Relaxed structures: Pm-3m NiAl(110) on P4/mmm TiAl(101)

6 cells of NiAl(110) on 5 of TiAl(101), with [1-11] along [10-1]; the film is strained by +0.2% and −0.2% in the plane and +0.1% along its normal. The learned potential PET-MAD placed the film on the substrate, for up to three pairs of terminations. DFT then relaxed up to 6 Å on each side of the interface, with the rest of the substrate held and the rest of the film rigid, and the same atoms of each slab alone.

The interface (61 Al, 36 Ni and 25 Ti atoms), relaxed in r2SCAN+rVV10:
122
Lattice="0 4.9365 0 -14.031 0 0 0 0 35.84" pbc="T T F"
Al -12.63 1.052 7.08
Al -9.823 1.052 7.08
Al -7.017 1.052 7.08
Al -4.211 1.052 7.08
Al -1.405 1.052 7.08
Ti -11.226 3.506 7.202
Ti -8.42 3.506 7.202
Ti -5.614 3.506 7.202
Ti -2.808 3.506 7.202
Ti -0.002 3.506 7.202
Ti -11.226 0.156 9.482
Ti -8.42 0.156 9.482
Ti -5.614 0.156 9.482
Ti -2.807 0.156 9.482
Ti -0.001 0.156 9.482
Al -12.627 2.625 9.458
Al -9.821 2.625 9.458
Al -7.015 2.625 9.458
Al -4.208 2.625 9.458
Al -1.402 2.625 9.458
Ti -11.225 1.746 11.77
Ti -8.419 1.746 11.77
Ti -5.612 1.746 11.77
Ti -2.806 1.746 11.77
Ti 0 1.746 11.77
Al -12.628 4.214 11.77
Al -9.822 4.214 11.77
Al -7.016 4.214 11.77
Al -4.209 4.214 11.77
Al -1.403 4.214 11.77
Al -7.008 0.836 14.062
Al -4.2 0.85 14.103
Al -12.627 0.872 14.056
Al -9.818 0.852 14.063
Al -1.407 0.853 14.088
Ti -11.223 3.327 14.068
Ti -8.407 3.297 14.062
Ti -5.604 3.303 14.078
Ti -2.805 3.316 14.081
Ti -0.005 3.316 14.088
Ti -11.226 0.049 16.348
Al -9.819 2.462 16.29
Ti -8.416 4.882 16.345
Ti -13.959 0.043 16.36
Al -6.992 2.381 16.356
Al -1.416 2.425 16.397
Al -4.2 2.491 16.383
Al -12.632 2.568 16.356
Ti -5.669 4.904 16.375
Ti -2.792 4.908 16.382
Ni -7.501 1.023 18.527
Ni -0.658 1.009 18.54
Ni -2.827 2.501 18.497
Ni -12.19 3.978 18.545
Ni -9.842 2.49 18.649
Ni -4.989 4.012 18.589
Al -9.833 0.02 18.701
Al -12.206 1.504 18.651
Al -5.147 1.563 18.665
Al -0.515 3.446 18.678
Al -7.468 3.484 18.663
Al -2.823 0.035 18.929
Al -13.359 0.029 20.63
Al -6.326 0.032 20.632
Al -8.653 1.677 20.645
Ni -13.361 2.494 20.61
Ni -6.322 2.5 20.614
Al -11.027 3.305 20.646
Ni -11.004 0.842 20.687
Al -1.661 1.705 20.697
Al -3.982 3.282 20.706
Ni -8.678 4.138 20.698
Ni -4.006 0.85 20.785
Ni -1.647 4.139 20.796
Al -9.841 0.025 22.7
Al -2.826 0.027 22.743
Ni -7.507 0.847 22.682
Ni -0.465 0.85 22.69
Al -12.181 1.676 22.686
Al -5.191 1.681 22.717
Ni -9.84 2.493 22.699
Ni -2.824 2.492 22.726
Al -7.497 3.312 22.689
Al -0.456 3.307 22.718
Ni -12.172 4.143 22.68
Ni -5.184 4.141 22.691
Al -13.348 0.026 24.721
Al -6.332 0.026 24.721
Ni -11.009 0.848 24.73
Ni -3.993 0.848 24.73
Al -8.671 1.671 24.721
Al -1.655 1.671 24.721
Ni -13.347 2.494 24.73
Ni -6.332 2.494 24.73
Al -11.009 3.317 24.721
Al -3.994 3.317 24.721
Ni -8.67 4.139 24.73
Ni -1.655 4.139 24.73
Ni -7.501 0.85 26.698
Ni -0.486 0.85 26.698
Ni -9.84 2.495 26.698
Ni -2.824 2.495 26.698
Ni -12.178 4.141 26.698
Ni -5.163 4.141 26.698
Al -9.84 0.027 26.752
Al -2.824 0.027 26.752
Al -12.178 1.673 26.752
Al -5.163 1.673 26.752
Al -7.501 3.318 26.752
Al -0.486 3.318 26.752
Ni -11.005 0.853 28.673
Ni -3.99 0.853 28.673
Ni -13.344 2.499 28.673
Ni -6.329 2.499 28.673
Ni -8.667 4.144 28.673
Ni -1.651 4.144 28.673
Al -13.345 0.031 28.812
Al -6.33 0.031 28.812
Al -8.668 1.677 28.812
Al -1.653 1.677 28.812
Al -11.007 3.322 28.812
Al -3.992 3.322 28.812

The strained slab of Pm-3m NiAl(110) alone (36 Al and 36 Ni atoms), relaxed in r2SCAN+rVV10:
72
Lattice="0 4.9365 0 -14.031 0 0 0 0 24" pbc="T T F"
Al -9.833 0.021 6.856
Al -2.818 0.021 6.856
Al -12.172 1.667 6.856
Al -5.156 1.667 6.856
Al -7.495 3.312 6.856
Al -0.479 3.312 6.856
Ni -7.495 0.844 7.05
Ni -0.479 0.844 7.05
Ni -9.833 2.49 7.05
Ni -2.817 2.49 7.05
Ni -12.171 4.135 7.05
Ni -5.156 4.135 7.05
Al -13.341 0.021 8.959
Al -6.326 0.021 8.959
Ni -11.002 0.844 8.975
Ni -3.987 0.844 8.975
Al -8.664 1.666 8.959
Al -1.649 1.666 8.959
Ni -13.341 2.489 8.975
Ni -6.326 2.489 8.975
Al -11.003 3.312 8.959
Al -3.987 3.312 8.959
Ni -8.664 4.135 8.975
Ni -1.649 4.135 8.975
Al -9.834 0.021 10.986
Al -2.818 0.021 10.986
Ni -7.495 0.843 10.972
Ni -0.48 0.843 10.972
Al -12.172 1.666 10.986
Al -5.157 1.666 10.986
Ni -9.834 2.489 10.972
Ni -2.818 2.489 10.972
Al -7.495 3.312 10.986
Al -0.48 3.312 10.986
Ni -12.172 4.134 10.972
Ni -5.157 4.134 10.972
Al -13.342 0.02 13.002
Al -6.326 0.02 13.002
Ni -11.003 0.843 13.011
Ni -3.987 0.843 13.011
Al -8.665 1.666 13.002
Al -1.649 1.666 13.002
Ni -13.341 2.488 13.011
Ni -6.326 2.488 13.011
Al -11.003 3.311 13.002
Al -3.988 3.311 13.002
Ni -8.664 4.134 13.011
Ni -1.649 4.134 13.011
Al -9.834 0.021 15.033
Al -2.818 0.021 15.033
Ni -7.495 0.844 14.979
Ni -0.48 0.844 14.979
Al -12.172 1.667 15.033
Al -5.157 1.667 15.033
Ni -9.834 2.49 14.979
Ni -2.818 2.49 14.979
Al -7.495 3.312 15.033
Al -0.48 3.312 15.033
Ni -12.172 4.135 14.979
Ni -5.157 4.135 14.979
Ni -11 0.848 16.954
Ni -3.984 0.848 16.954
Ni -13.338 2.493 16.954
Ni -6.323 2.493 16.954
Ni -8.661 4.139 16.954
Ni -1.646 4.139 16.954
Al -13.34 0.026 17.093
Al -6.324 0.026 17.093
Al -8.663 1.671 17.093
Al -1.647 1.671 17.093
Al -11.001 3.317 17.093
Al -3.986 3.317 17.093
